Relaxed structures from a DFT study of these cases:
- N on O's site with added H near the interface of amorphous Al2O3 on amorphous InGaZn4O7
- N on O's site near the interface of amorphous Al2O3 on amorphous InGaZn4O7

They can include metastable forms and reference structures, such as a clean host or a free molecule. Learned potentials proposed many of the starting structures, and made any amorphous part.

A periodic cell (Al52Ga11HIn11NO154Zn44, charge +1, net moment 1 μB), relaxed in r2SCAN:
274
Lattice="11 0 0 0 11 0 0 0 25.5228" pbc="T T T"
O 2.185 0.323 0.008
Al 3.625 1.357 0.04
Zn 3.573 4.393 0.048
Zn 0.558 1.333 0.171
O 5.528 3.904 0.168
O 8.569 7.754 0.169
Zn 2.275 6.947 0.346
Al 10.684 4.586 0.359
Zn 5.086 8.64 0.37
Ga 6.651 0.502 0.5
Zn 10.524 7.914 0.457
O 7.006 9.733 0.572
In 7.56 5.823 0.666
O 3.204 8.833 0.784
Zn 8.629 2.311 1.403
O 3.002 5.6 1.448
O 6.002 7.21 1.418
O 3.965 1.891 1.696
O 10.436 1.573 1.812
O 6.876 1.373 2.107
O 7.776 3.972 2.074
O 0.86 7.611 2.112
In 7.744 8.456 2.111
O 10.853 4.479 2.155
In 5.718 3.202 2.254
Zn 4.472 6.522 2.383
Zn 1.355 5.719 2.578
O 8.629 6.592 2.575
Zn 2.372 8.884 2.614
Zn 10.731 10.898 2.727
O 9.552 9.385 2.893
Ga 3.061 0.964 3.03
O 1.685 10.681 3.025
Zn 0.341 2.768 3.164
O 4.918 4.886 3.329
In 8.974 4.813 3.629
Zn 10.489 7.724 3.564
O 3.815 7.918 3.618
O 6.96 9.624 3.631
Zn 6.313 0.623 3.819
O 2.174 2.433 3.807
O 4.406 10.985 3.804
O 5.465 2.504 4.391
O 2.015 5.466 4.429
Zn 5.271 8.983 4.417
Ga 8.667 10.077 4.537
In 3.473 3.842 4.642
O 10.22 3.342 4.728
O 10.308 0.191 4.751
Zn 5.786 5.76 4.833
O 0.976 8.407 4.859
O 10.019 6.262 4.972
Zn 2.642 7.305 5.079
Zn 1.086 10.369 5.088
O 7.692 0.481 5.34
O 7.612 5.004 5.323
O 6.391 7.4 5.55
O 9.012 8.616 5.59
Zn 4.325 0.575 5.67
In 0.439 4.83 5.71
Zn 9.457 1.613 5.885
Ga 8.181 6.882 5.859
O 2.47 0.254 6.146
O 4.698 4.646 6.106
In 6.449 3.238 6.173
O 5.092 9.8 6.187
In 10.823 8.004 6.61
O 1.859 3.569 6.651
O 3.35 7.744 6.819
Zn 6.662 10.837 6.884
Zn 1.542 1.652 6.981
O 5.404 1.501 7.062
O 8.2 2.474 7.165
Zn 5.396 8.166 7.205
O 0.763 6.177 7.365
Zn 2.897 9.629 7.361
O 10.732 1.455 7.57
H 8.604 4.516 7.584
N 8.973 7.224 7.624
O 0.894 9.461 7.553
Zn 4.692 5.132 7.97
Zn 2.459 6.848 8.24
O 6.277 4.072 8.305
O 6.736 9.689 8.432
Ga 1.981 3.854 8.504
O 8.928 4.704 8.483
Zn 4.22 1.209 8.574
Zn 9.843 2.828 8.59
O 5.574 6.794 8.551
Zn 0.112 10.826 8.621
Zn 6.979 2.322 8.76
Zn 10.45 5.885 8.823
O 2.545 2.134 8.901
O 3.866 10.325 8.927
O 3.135 5.115 9.137
Zn 7.184 5.612 9.089
In 8.312 8.576 9.146
O 0.367 4.035 9.385
O 9.532 10.191 9.668
O 5.697 1.416 9.938
O 2.452 7.695 9.921
O 8.604 2.181 10.076
Zn 5.694 10.281 10.076
O 10.489 7.039 10.345
O 1.176 10.98 10.265
O 7.528 7.052 10.405
Zn 5.447 7.341 10.386
In 2.853 9.633 10.68
Ga 8.605 0.421 10.775
In 2.128 1.713 10.987
Ga 1.141 7.257 11.102
Zn 3.466 5.114 11.219
Zn 0.374 4.407 11.347
O 4.79 8.901 11.279
O 7.216 10.418 11.315
Ga 5.353 2.455 11.404
Ga 8.325 3.464 11.425
O 6.566 3.899 11.358
Zn 10.792 9.994 11.399
O 3.679 3.196 11.521
O 9.493 4.831 11.685
Zn 8.969 6.979 11.731
O 3.485 0.34 11.819
O 4.936 6.167 11.931
O 1.203 8.83 12.042
O 9.824 0.493 12.126
O 1.695 5.729 12.056
O 0.719 2.692 12.172
O 9.396 8.7 12.607
Zn 6.426 5.327 12.799
O 8.406 2.506 13.015
Zn 4.735 7.87 12.998
Zn 7.731 9.634 13.008
O 5.604 1.612 13.138
Ga 10.216 1.978 13.18
Al 4.098 0.511 13.434
O 8.022 6.244 13.551
Zn 9.678 5.281 13.721
Zn 0.002 8.601 13.675
O 2.996 7.515 13.856
Al 1.982 6.053 14.009
Zn 4.298 3.253 14.093
O 6.379 8.347 14.081
Ga 7.021 2.357 14.214
Zn 1.597 2.676 14.152
O 2.722 4.414 14.216
O 0.174 6.664 14.15
O 3.196 1.638 14.335
O 6.182 4.07 14.333
O 4.227 9.954 14.336
O 0.242 1.22 14.427
O 10.471 3.706 14.357
O 7.202 10.687 14.598
O 1.233 9.599 14.844
Al 7.597 7.314 14.946
Al 2.852 8.885 14.948
Al 5.797 9.77 15.257
Al 0.37 10.974 15.577
O 7.775 1.883 15.823
O 9.104 7.798 15.8
O 1.741 5.989 15.916
Al 8.12 0.174 16.008
O 4.315 5.701 15.995
Al 0.111 6.731 15.999
O 9.701 10.405 15.95
Al 10.732 3.768 16.09
Al 2.915 4.464 16.133
Al 5.877 4.787 16.064
O 1.468 3.249 16.236
O 4.6 3.25 16.158
O 6.801 6.388 16.186
O 10.072 5.405 16.545
O 5.325 0.157 16.555
O 3.185 8.382 16.592
O 6.418 8.912 16.688
O 7.374 4.167 16.991
Al 9.731 8.952 16.976
O 0.884 0.527 17.081
Al 4.832 1.785 17.116
O 0.33 8.178 17.064
O 9.834 2.87 17.242
Al 3.537 6.497 17.427
Al 1.606 1.995 17.523
Al 8.555 5.353 17.544
Al 7.944 2.545 17.558
O 7.733 0.012 17.748
Al 6.43 7.458 17.782
Al 1.917 8.635 17.84
O 3.275 1.534 17.933
O 3.034 4.741 17.911
Al 6.078 10.249 17.989
O 6.157 2.336 18.217
O 5.054 6.518 18.421
O 7.801 6.611 18.542
O 2.439 7.192 18.638
O 9.475 9.426 18.667
O 2.222 10.03 18.834
O 1.088 2.944 18.913
O 8.781 1.907 19.11
Al 10.2 3.072 19.108
O 9.174 4.576 19.095
O 5.945 8.807 19.057
Al 3.324 0.343 19.25
O 5.086 0.137 19.328
Al 8.94 0.141 19.252
Al 2.497 4.187 19.473
Al 5.735 3.104 19.73
O 3.934 3.118 20.095
O 6.464 4.696 20.06
O 1.134 5.293 20.075
Al 5.198 5.932 20.087
O 0.729 8.406 20.135
Al 10.001 8.502 20.064
Al 8.187 5.624 20.157
O 10.672 0.252 20.26
Al 2.026 6.958 20.344
Al 1.181 10.141 20.421
O 9.332 6.994 20.467
O 3.571 5.588 20.637
Al 5.028 8.65 20.572
O 7.746 10.799 20.558
O 2.44 0.428 20.788
Al 6.1 0.353 20.873
O 10.538 3.03 20.945
O 3.3 8.344 20.984
O 5.892 2.076 21.155
O 5.854 7.167 21.187
Al 0.573 4.362 21.433
O 9.523 9.188 21.645
Al 10.742 1.428 21.673
O 5.288 9.99 21.662
Al 4.235 2.642 21.849
O 8.377 5.548 22.031
O 2.194 3.759 22.055
O 1.829 6.64 22.148
Al 9.027 7.298 22.194
Al 8.401 10.479 22.229
O 0.951 10.066 22.359
O 9.229 1.127 22.517
Al 3.287 5.344 22.515
Al 2.347 0.32 22.583
O 3.953 1.153 22.774
O 4.714 4.093 22.813
Al 2.968 8.078 22.756
O 1.061 1.614 22.95
O 6.832 0.326 22.993
O 10.792 4.81 22.976
O 7.631 7.948 23.002
Al 5.973 7.228 23.085
O 4.209 6.838 23.165
O 10.433 7.494 23.284
O 7.554 3.383 23.398
Al 8.957 4.583 23.351
Al 10.616 9.312 23.381
Al 5.066 10.569 23.39
Al 7.897 1.663 23.545
O 3.253 9.852 23.498
Al 0.814 6.36 23.668
Al 1.644 3.272 23.782
O 8.966 9.952 23.897
Al 6.043 4.226 23.994
O 2.283 5.1 24.1
O 5.752 8.874 24.092
O 6.539 5.888 24.207
O 1.931 7.872 24.232
Al 7.706 8.89 24.556
O 3.027 2.744 24.757
Al 2.12 9.574 25.021
O 5.051 0.418 25.086
O 0.401 3.171 25.117
O 9.074 4.733 25.137
O 0.297 9.553 25.096
O 8.025 1.477 25.271
O 0.348 6.153 25.444

A periodic cell (Al52Ga11HIn11NO154Zn44, charge +2), relaxed in r2SCAN:
274
Lattice="11 0 0 0 11 0 0 0 25.5228" pbc="T T T"
O 2.167 0.31 0.014
Al 3.613 1.335 0.051
Zn 3.575 4.388 0.056
Zn 0.547 1.336 0.18
O 5.571 3.97 0.162
Al 10.641 4.597 0.337
Zn 2.299 6.895 0.269
O 8.523 7.652 0.27
Zn 5.048 8.615 0.346
Ga 6.651 0.497 0.498
In 7.353 5.723 0.532
Zn 10.525 7.907 0.451
O 6.999 9.721 0.566
O 3.176 8.8 0.776
Zn 8.622 2.33 1.383
O 2.967 5.594 1.444
O 5.969 7.172 1.41
O 3.977 1.856 1.708
O 10.426 1.585 1.829
O 7.765 4.058 2.023
O 6.893 1.393 2.103
O 0.796 7.608 2.135
In 7.707 8.482 2.111
O 10.774 4.522 2.153
In 5.699 3.19 2.28
Zn 4.425 6.514 2.403
Zn 1.332 5.738 2.589
Zn 2.332 8.871 2.6
Zn 10.759 10.916 2.779
O 9.539 9.421 2.904
Ga 3.054 0.935 3.05
O 1.687 10.66 3.052
Zn 0.347 2.766 3.163
O 8.402 6.816 3.192
O 4.824 4.838 3.313
In 9.016 4.741 3.604
Zn 10.525 7.785 3.63
O 3.761 7.912 3.626
O 6.939 9.663 3.647
Zn 6.332 0.639 3.836
O 2.168 2.422 3.79
O 4.418 10.988 3.841
O 5.53 2.481 4.4
O 1.977 5.471 4.445
Zn 5.223 8.993 4.411
Ga 8.676 10.071 4.554
O 10.238 3.312 4.731
In 3.398 3.838 4.683
O 10.313 0.173 4.801
Zn 5.685 5.725 4.817
O 0.933 8.372 4.948
O 10.043 6.224 5.02
Ga 8.086 6.972 5.074
Zn 2.613 7.311 5.124
O 7.54 4.994 5.158
Zn 1.036 10.319 5.288
O 7.718 0.47 5.386
O 6.287 7.406 5.449
O 8.922 8.579 5.614
Zn 4.351 0.589 5.702
In 0.421 4.823 5.769
Zn 9.482 1.595 5.915
O 4.673 4.622 6.105
O 2.503 0.286 6.184
In 6.497 3.276 6.16
O 5.093 9.785 6.205
O 1.891 3.578 6.651
In 10.708 7.944 6.694
O 3.374 7.752 6.869
Zn 6.677 10.796 6.908
Zn 1.562 1.667 7.042
O 5.462 1.48 7.081
O 8.236 2.504 7.142
Zn 5.448 8.162 7.234
O 0.738 6.142 7.442
O 0.831 9.551 7.424
Zn 2.883 9.635 7.394
H 8.431 6.782 7.502
O 10.733 1.533 7.593
Zn 4.695 5.125 7.963
N 9.183 7.217 8.042
O 6.251 4.01 8.261
Zn 2.406 6.841 8.26
O 6.703 9.573 8.417
Zn 9.734 2.928 8.542
Ga 1.982 3.903 8.511
Zn 4.24 1.248 8.587
O 5.668 6.742 8.551
Zn 0.105 10.864 8.626
Zn 7.007 2.282 8.741
O 2.567 2.178 8.914
O 3.869 10.354 8.931
Zn 10.285 5.815 8.976
O 3.165 5.141 9.147
Zn 7.143 5.482 9.218
O 8.813 4.535 9.333
O 0.385 4.096 9.398
In 8.291 8.612 9.398
O 9.595 10.21 9.697
O 2.45 7.747 9.908
O 5.727 1.384 9.951
O 8.573 2.07 10.048
Zn 5.679 10.272 10.063
O 1.188 0.009 10.27
Zn 5.461 7.323 10.399
O 10.545 7.056 10.46
O 7.489 7.015 10.551
In 2.861 9.659 10.702
Ga 8.622 0.408 10.811
In 2.171 1.743 11.005
Ga 8.457 3.652 11.144
Zn 3.5 5.114 11.234
Ga 1.2 7.281 11.152
O 7.319 10.181 11.178
O 6.628 3.969 11.273
O 4.797 8.901 11.262
Ga 5.449 2.507 11.383
Zn 0.433 4.452 11.391
Zn 10.83 10.027 11.443
O 3.751 3.208 11.532
O 3.521 0.351 11.803
Zn 9.033 6.917 11.793
O 9.617 4.895 11.874
O 4.951 6.174 11.945
O 1.772 5.758 12.089
O 1.25 8.872 12.079
O 9.775 0.446 12.216
O 0.731 2.698 12.156
O 9.438 8.684 12.618
Zn 6.5 5.348 12.757
O 8.436 2.615 12.853
Zn 4.754 7.868 13.003
Zn 7.756 9.588 13.007
O 5.681 1.615 13.086
Ga 10.197 2.023 13.161
Al 4.158 0.539 13.408
O 8.041 6.256 13.604
Zn 0.028 8.585 13.709
Zn 9.68 5.267 13.831
O 3.027 7.533 13.877
Zn 4.322 3.287 14.04
Al 2.027 6.066 14.044
Ga 7.113 2.426 14.115
O 6.38 8.342 14.077
Zn 1.605 2.666 14.16
O 2.72 4.413 14.235
O 0.224 6.662 14.209
O 3.241 1.669 14.288
O 6.191 4.088 14.297
O 4.249 9.979 14.313
O 0.26 1.214 14.377
O 10.478 3.671 14.404
O 7.223 10.661 14.565
Al 2.877 8.921 14.945
O 1.252 9.612 14.851
Al 7.588 7.326 14.975
Al 5.81 9.775 15.242
Al 0.372 10.988 15.551
O 7.806 1.898 15.749
O 9.084 7.806 15.825
O 9.714 10.411 15.93
Al 8.137 0.189 15.959
Al 5.896 4.778 16.043
O 4.335 5.688 15.995
O 1.816 6.013 15.977
Al 0.171 6.716 16.048
O 4.6 3.251 16.135
Al 10.747 3.747 16.122
Al 2.958 4.426 16.139
O 6.794 6.383 16.199
O 1.485 3.243 16.251
O 5.337 0.16 16.531
O 10.104 5.399 16.567
O 3.2 8.412 16.591
O 6.424 8.912 16.674
O 7.397 4.153 16.965
Al 9.732 8.966 16.968
O 0.877 0.536 17.066
Al 4.831 1.783 17.085
O 0.334 8.194 17.067
O 9.84 2.841 17.257
Al 3.501 6.5 17.392
Al 1.607 1.994 17.536
Al 7.944 2.518 17.532
Al 8.557 5.351 17.54
O 7.741 0.051 17.71
Al 6.417 7.458 17.776
Al 1.923 8.654 17.827
O 3.278 1.526 17.916
O 3.055 4.726 17.917
Al 6.09 10.255 17.963
O 6.15 2.335 18.192
O 5.017 6.551 18.413
O 7.779 6.594 18.541
O 2.41 7.193 18.619
O 9.463 9.439 18.661
O 2.207 10.045 18.829
O 1.084 2.936 18.928
O 5.962 8.821 19.047
O 8.757 1.913 19.123
Al 10.183 3.064 19.118
O 9.174 4.577 19.093
Al 8.933 0.15 19.247
Al 3.323 0.349 19.246
O 5.083 0.13 19.313
Al 2.494 4.184 19.476
Al 5.726 3.093 19.712
O 6.439 4.69 20.046
O 3.918 3.094 20.084
O 1.118 5.285 20.066
Al 8.171 5.621 20.139
Al 5.176 5.931 20.06
O 0.712 8.41 20.14
Al 9.984 8.512 20.06
O 10.667 0.251 20.263
Al 1.997 6.957 20.323
Al 1.174 10.142 20.417
O 9.309 7.003 20.456
Al 5.014 8.654 20.541
O 3.555 5.574 20.625
O 7.745 10.792 20.559
O 2.44 0.424 20.792
Al 6.095 0.339 20.85
O 10.519 3.018 20.958
O 3.284 8.345 20.962
O 5.88 2.06 21.141
O 5.836 7.169 21.164
Al 0.558 4.354 21.425
Al 10.737 1.415 21.682
O 9.509 9.181 21.656
O 5.283 9.981 21.654
Al 4.219 2.612 21.824
O 8.37 5.533 22.007
O 2.172 3.756 22.058
O 1.807 6.633 22.132
Al 9.013 7.285 22.183
Al 8.383 10.462 22.239
O 0.94 10.062 22.364
O 9.232 1.096 22.538
Al 3.265 5.338 22.495
Al 2.339 0.312 22.587
Al 2.944 8.08 22.731
O 3.946 1.145 22.785
O 4.676 4.065 22.788
O 6.825 0.312 23.002
O 1.057 1.609 22.966
O 10.781 4.806 22.973
Al 5.941 7.234 23.038
O 7.623 7.906 23.024
O 4.181 6.84 23.144
Al 8.951 4.564 23.318
O 10.407 7.483 23.288
O 7.541 3.363 23.37
Al 10.598 9.301 23.375
Al 5.059 10.565 23.383
Al 7.892 1.647 23.539
O 3.245 9.844 23.498
Al 0.789 6.355 23.648
Al 1.642 3.267 23.79
Al 6.016 4.188 23.922
O 8.942 9.91 23.92
O 2.281 5.103 24.102
O 6.479 5.859 24.11
O 5.744 8.856 24.09
O 1.905 7.872 24.208
Al 7.693 8.838 24.575
O 3.026 2.741 24.784
Al 2.099 9.562 25.014
O 5.046 0.406 25.093
O 0.391 3.179 25.131
O 9.033 4.742 25.107
O 0.276 9.537 25.098
O 8.017 1.48 25.267
O 0.335 6.152 25.436

A periodic cell (Al52Ga11HIn11NO154Zn44, charge +2), relaxed in r2SCAN:
274
Lattice="11 0 0 0 11 0 0 0 25.5228" pbc="T T T"
O 2.175 0.312 0.009
Al 3.615 1.344 0.045
Zn 0.546 1.325 0.15
Zn 3.562 4.393 0.061
O 5.518 3.919 0.189
O 8.561 7.742 0.173
Al 10.679 4.581 0.372
Zn 2.263 6.934 0.377
Zn 10.516 7.897 0.437
Zn 5.084 8.616 0.372
Ga 6.645 0.486 0.485
O 7.001 9.716 0.58
In 7.539 5.797 0.67
O 3.207 8.823 0.799
Zn 8.61 2.287 1.409
O 5.984 7.197 1.45
O 2.999 5.587 1.484
O 3.952 1.87 1.708
O 10.428 1.545 1.799
O 6.852 1.347 2.092
O 7.751 3.949 2.07
O 0.886 7.592 2.144
In 7.749 8.433 2.103
O 10.85 4.47 2.168
In 5.698 3.19 2.271
Zn 4.474 6.484 2.43
Zn 1.359 5.688 2.626
O 8.601 6.556 2.561
Zn 2.409 8.864 2.625
Zn 10.719 10.865 2.688
O 9.562 9.33 2.929
Ga 3.05 0.968 3.044
O 1.689 10.662 3.021
Zn 0.325 2.746 3.156
O 4.869 4.854 3.419
In 8.941 4.792 3.625
Zn 10.523 7.684 3.571
O 6.972 9.607 3.638
O 3.819 7.889 3.68
Zn 6.292 0.584 3.798
O 4.38 10.964 3.842
O 2.157 2.409 3.856
O 5.517 2.446 4.345
Zn 5.332 8.885 4.437
O 1.927 5.468 4.516
Ga 8.699 10.047 4.55
O 10.331 0.173 4.718
O 10.167 3.29 4.681
In 3.377 3.866 4.747
Zn 5.804 5.694 4.903
O 0.963 8.409 4.92
O 9.938 6.326 4.998
Zn 1.095 10.366 5.018
Zn 2.611 7.301 5.137
O 7.733 0.533 5.21
O 7.607 4.893 5.343
O 6.406 7.355 5.594
Zn 4.273 0.448 5.714
Zn 9.463 1.609 5.831
In 0.297 4.79 5.823
O 8.958 8.722 5.791
Ga 8.21 6.92 5.935
In 6.447 3.149 6.136
O 5.313 9.843 6.143
O 2.416 0.155 6.21
O 4.724 4.554 6.183
In 10.776 7.988 6.644
O 1.866 3.564 6.655
Zn 6.791 0.082 6.931
H 8.905 4.386 6.876
O 3.412 7.851 6.853
O 5.244 1.522 7.019
Zn 1.554 1.658 6.96
O 7.971 2.063 7.228
O 9.752 4.315 7.348
Zn 5.409 8.328 7.274
O 0.84 6.255 7.362
O 10.724 1.386 7.493
Zn 2.729 9.611 7.503
N 8.859 6.944 7.784
O 0.821 9.325 7.774
Zn 4.829 5.106 8.035
Zn 2.507 6.85 8.247
O 6.591 4.255 8.261
O 6.717 9.725 8.409
Ga 1.987 3.873 8.511
O 5.561 6.875 8.512
Zn 4.176 1.214 8.594
Zn 9.921 2.771 8.556
Zn 0.092 10.846 8.636
Zn 10.352 5.842 8.706
Zn 7.391 5.947 8.73
O 2.491 2.129 8.914
Zn 6.974 2.469 8.877
O 3.868 10.312 8.945
In 8.38 8.619 9.03
O 3.211 5.092 9.111
O 0.363 4.071 9.399
O 9.489 10.255 9.66
O 5.665 1.483 9.918
O 2.534 7.666 9.954
O 8.656 2.28 10.062
Zn 5.716 10.293 10.085
O 10.506 6.973 10.308
O 1.173 10.973 10.279
O 7.528 7.184 10.378
Zn 5.506 7.338 10.401
In 2.862 9.621 10.725
Ga 8.603 0.5 10.771
In 2.101 1.723 11.011
Ga 1.142 7.242 11.055
Zn 3.469 5.125 11.228
Zn 0.353 4.443 11.345
O 4.831 8.924 11.278
Ga 5.316 2.442 11.445
O 6.529 3.874 11.392
Zn 10.772 10.002 11.398
O 7.174 10.579 11.35
O 3.65 3.202 11.52
Ga 8.299 3.509 11.454
O 9.468 4.867 11.687
Zn 8.969 7.006 11.675
O 3.48 0.349 11.83
O 4.942 6.187 11.923
O 1.184 8.818 12.009
O 9.844 0.537 12.096
O 1.701 5.739 12.056
O 0.704 2.727 12.181
O 9.398 8.748 12.559
Zn 6.419 5.333 12.809
O 8.388 2.499 13.009
Zn 4.745 7.882 13.004
Zn 7.719 9.667 12.986
O 5.576 1.618 13.172
Ga 10.206 2.01 13.189
Al 4.076 0.515 13.458
O 8.012 6.279 13.535
Zn 9.662 5.312 13.722
Zn 10.998 8.605 13.66
O 2.998 7.526 13.85
Al 1.974 6.064 13.993
Zn 1.586 2.696 14.15
Zn 4.292 3.251 14.128
O 0.162 6.682 14.138
O 6.386 8.38 14.067
Ga 7.014 2.36 14.226
O 2.721 4.425 14.214
O 6.181 4.079 14.343
O 4.221 9.958 14.347
O 0.229 1.232 14.427
O 3.169 1.641 14.352
O 10.443 3.724 14.358
O 7.206 10.711 14.595
O 1.231 9.607 14.83
Al 7.587 7.333 14.943
Al 2.849 8.886 14.957
Al 5.802 9.792 15.259
Al 0.365 10.978 15.568
O 7.777 1.898 15.832
O 9.103 7.805 15.79
O 1.723 5.998 15.898
Al 8.121 0.187 16.014
O 4.302 5.706 16.006
Al 0.096 6.747 15.989
O 9.7 10.412 15.953
Al 10.721 3.781 16.09
Al 2.887 4.488 16.128
Al 5.875 4.796 16.073
O 1.456 3.262 16.233
O 4.598 3.261 16.17
O 6.766 6.409 16.168
O 10.07 5.417 16.547
O 5.326 0.17 16.555
O 3.173 8.377 16.601
O 6.425 8.924 16.683
O 7.377 4.187 16.997
Al 9.72 8.958 16.979
O 0.878 0.544 17.075
Al 4.832 1.794 17.127
O 0.322 8.188 17.06
O 9.832 2.885 17.25
Al 3.537 6.517 17.438
Al 1.607 2.013 17.525
Al 7.941 2.557 17.567
Al 8.573 5.35 17.566
O 7.731 0.02 17.751
Al 6.427 7.465 17.779
O 3.27 1.539 17.934
O 3.013 4.758 17.909
Al 1.901 8.635 17.851
Al 6.077 10.257 17.992
O 6.158 2.349 18.223
O 5.055 6.514 18.422
O 7.803 6.618 18.531
O 2.434 7.197 18.648
O 9.469 9.431 18.67
O 2.205 10.046 18.824
O 1.09 2.955 18.917
O 8.78 1.913 19.113
Al 10.201 3.075 19.12
O 9.176 4.58 19.111
O 5.929 8.81 19.051
O 5.083 0.146 19.328
Al 8.935 0.147 19.259
Al 3.319 0.35 19.255
Al 2.499 4.198 19.489
Al 5.738 3.108 19.742
O 3.934 3.121 20.095
O 6.465 4.7 20.066
O 1.129 5.297 20.086
Al 5.196 5.934 20.093
O 0.722 8.412 20.132
Al 9.992 8.506 20.068
Al 8.181 5.625 20.169
O 10.665 0.256 20.265
Al 2.017 6.963 20.355
Al 1.169 10.147 20.427
O 9.318 6.999 20.471
O 3.568 5.585 20.638
Al 5.021 8.65 20.573
O 7.741 10.797 20.562
O 2.435 0.424 20.793
Al 6.096 0.354 20.883
O 10.54 3.029 20.953
O 3.292 8.343 20.988
O 5.888 2.078 21.164
O 5.852 7.17 21.187
Al 0.57 4.363 21.444
Al 10.737 1.428 21.683
O 9.522 9.187 21.653
O 5.278 9.99 21.663
Al 4.228 2.642 21.855
O 8.38 5.545 22.04
O 2.194 3.758 22.061
O 1.827 6.64 22.158
Al 9.028 7.295 22.202
Al 8.396 10.478 22.234
O 0.944 10.067 22.365
O 9.222 1.126 22.521
Al 3.286 5.342 22.523
Al 2.341 0.316 22.591
O 3.945 1.151 22.779
O 4.708 4.091 22.821
Al 2.965 8.075 22.766
O 6.824 0.322 22.993
O 1.056 1.613 22.962
O 10.793 4.809 22.988
O 7.628 7.943 23.006
Al 5.97 7.226 23.086
O 4.208 6.835 23.164
O 10.432 7.492 23.296
O 7.545 3.384 23.409
Al 8.955 4.579 23.361
Al 10.61 9.312 23.385
Al 5.057 10.563 23.392
Al 7.888 1.663 23.544
O 3.247 9.845 23.503
Al 0.815 6.356 23.679
Al 1.643 3.271 23.792
O 8.96 9.948 23.905
Al 6.033 4.224 24.004
O 2.283 5.098 24.112
O 5.748 8.868 24.096
O 6.53 5.887 24.215
O 1.936 7.86 24.251
Al 7.7 8.883 24.558
O 3.025 2.74 24.771
Al 2.119 9.563 25.032
O 5.04 0.408 25.086
O 0.401 3.171 25.127
O 9.072 4.731 25.146
O 0.292 9.54 25.108
O 8.02 1.464 25.267
O 0.348 6.149 25.459
